Relaxed crystal structures

NaCaYCdF8 (Pmmm), relaxed in r2SCAN:
{"group": "Pmmm", "cell": {"a": 5.396, "b": 5.423, "c": 5.388}, "sites": [["Y", "1a", 0, 0, 0], ["Na", "1f", 0.5, 0.5, 0], ["Ca", "1g", 0, 0.5, 0.5], ["Cd", "1d", 0.5, 0, 0.5], ["F", "8A", 0.2418, 0.2408, 0.2487]]}
